Relaxed point defects in AlNiAsO5 (P-1)

Each is one defect in a periodic cell, named by the atoms that it adds and removes. Nearby atoms may have rearranged, and its site needn't be the most stable one. Unless it was free, the lattice is the bulk crystal's, which may come from another functional.

One O vacancy (Al16As16Ni16O79), relaxed in r2SCAN+U:
127
Lattice="-3.9994 -7.6281 -5.7312 -2.2558 -0.5696 11.3889 -6.1299 8.7048 -16.9868" pbc="T T T"
As -8.86 1.419 -18.721
As -7.308 6.092 -18.115
O -8.928 0.441 -17.368
O -7.26 5.146 -16.713
Ni -10.498 0.082 -16.107
O -7.452 -1.123 -15.552
O -8.498 2.911 -15.548
Al -6.353 5.508 -14.989
O -7.028 7.33 -15.034
Al -8.845 -1.689 -14.43
O -9.506 0.168 -14.294
O -6.849 1.132 -14.08
Al -7.496 2.984 -13.962
O -7.862 4.974 -13.796
O -5.162 5.551 -13.44
As -9.993 1.132 -13.006
O -7.842 -1.606 -12.84
O -8.909 2.433 -12.847
As -6.234 -2.061 -12.485
O -6.413 3.108 -12.486
As -8.427 5.82 -12.423
Ni -5.851 1.229 -12.282
O -7.505 7.196 -12.159
O -10.094 0.18 -11.626
Ni -4.448 6.067 -11.592
O -6.187 -3.024 -11.092
Ni -7.937 2.868 -11.059
O -7.432 0.858 -11.05
O -8.373 4.87 -11.029
O -4.838 1.74 -10.511
Ni -11.66 -0.194 -10.427
O -5.937 5.834 -10.174
O -8.58 -1.414 -9.862
O -9.62 2.675 -9.85
As -7.486 -0.11 -9.687
Al -5.276 -2.661 -9.364
O -5.978 -0.86 -9.405
Al -7.477 5.228 -9.308
O -8.172 7.034 -9.335
O -7.173 3.391 -9.227
O -4.478 3.969 -8.875
Al -9.977 -1.965 -8.745
O -10.648 -0.093 -8.653
O -7.975 0.839 -8.387
Al -8.641 2.706 -8.294
O -6.798 -3.21 -8.147
O -8.983 4.694 -8.087
O -4.102 -2.624 -7.803
Al -6.005 3.418 -7.669
O -6.288 5.267 -7.736
O -5.297 1.618 -7.63
As -3.789 0.868 -7.343
O -8.978 -1.886 -7.157
O -10.027 2.144 -7.142
O -5.341 -5.111 -6.848
As -7.372 -2.343 -6.793
O -7.545 2.818 -6.803
Ni -6.974 0.941 -6.598
O -6.445 -0.975 -6.524
O -8.638 6.905 -6.445
Ni -3.377 -2.15 -5.951
O -3.851 -0.112 -5.991
O -5.096 3.794 -5.944
Ni -5.577 5.787 -5.897
Ni -6.847 -5.292 -5.446
O -7.336 -3.303 -5.398
O -8.549 0.577 -5.351
Ni -9.024 2.577 -5.38
O -5.963 1.455 -4.82
Ni -5.426 -0.464 -4.746
O -4.884 -2.346 -4.553
As -5.045 2.83 -4.551
O -7.081 5.566 -4.489
O -2.377 -1.685 -4.203
O -3.438 2.382 -4.195
As -8.614 -0.392 -3.989
Al -6.413 -2.935 -3.672
O -7.107 -1.137 -3.704
O -6.122 -4.782 -3.611
O -8.308 3.1 -3.535
O -3.426 -4.212 -3.24
O -5.615 3.69 -3.19
Al -3.767 -2.294 -3.094
O -4.432 -0.379 -2.957
O -1.803 0.588 -2.761
Al -2.437 2.456 -2.608
O -7.931 -3.485 -2.464
O -4.243 -6.557 -2.051
Al -4.904 -4.736 -2.059
O -5.235 -2.899 -2.11
Al -7.126 3.132 -1.968
O -6.431 1.333 -1.936
As -4.921 0.579 -1.666
O -2.775 -2.137 -1.486
O -3.83 1.885 -1.487
O -6.454 -5.341 -1.172
Ni -0.832 0.624 -1.032
O -7.567 -1.258 -0.826
O -4.012 -4.379 -0.314
Ni -4.515 -2.385 -0.276
O -4.966 -0.374 -0.289
O -6.218 3.504 -0.248
Ni -7.951 -5.583 0.251
O -2.268 0.363 0.357
O -4.893 -6.709 0.805
Ni -6.556 -0.744 0.95
As -3.975 -5.334 1.085
O -5.996 -2.626 1.149
As -6.173 2.544 1.149
O -3.502 -1.949 1.497
O -4.566 2.091 1.506
As -2.423 -0.647 1.686
O -7.245 -5.07 2.106
O -4.538 -4.488 2.454
Al -4.913 -2.512 2.629
O -5.557 -0.654 2.743
O -2.918 0.307 2.976
Al -3.559 2.175 3.096
O -5.389 -6.852 3.712
Al -6.045 -5.028 3.718
O -3.905 -2.44 4.208
O -4.957 1.608 4.215
Ni -1.901 0.409 4.759
O -5.179 -4.707 5.402
O -3.481 0.037 5.99
As -5.213 -5.817 6.773
As -3.556 -0.947 7.338
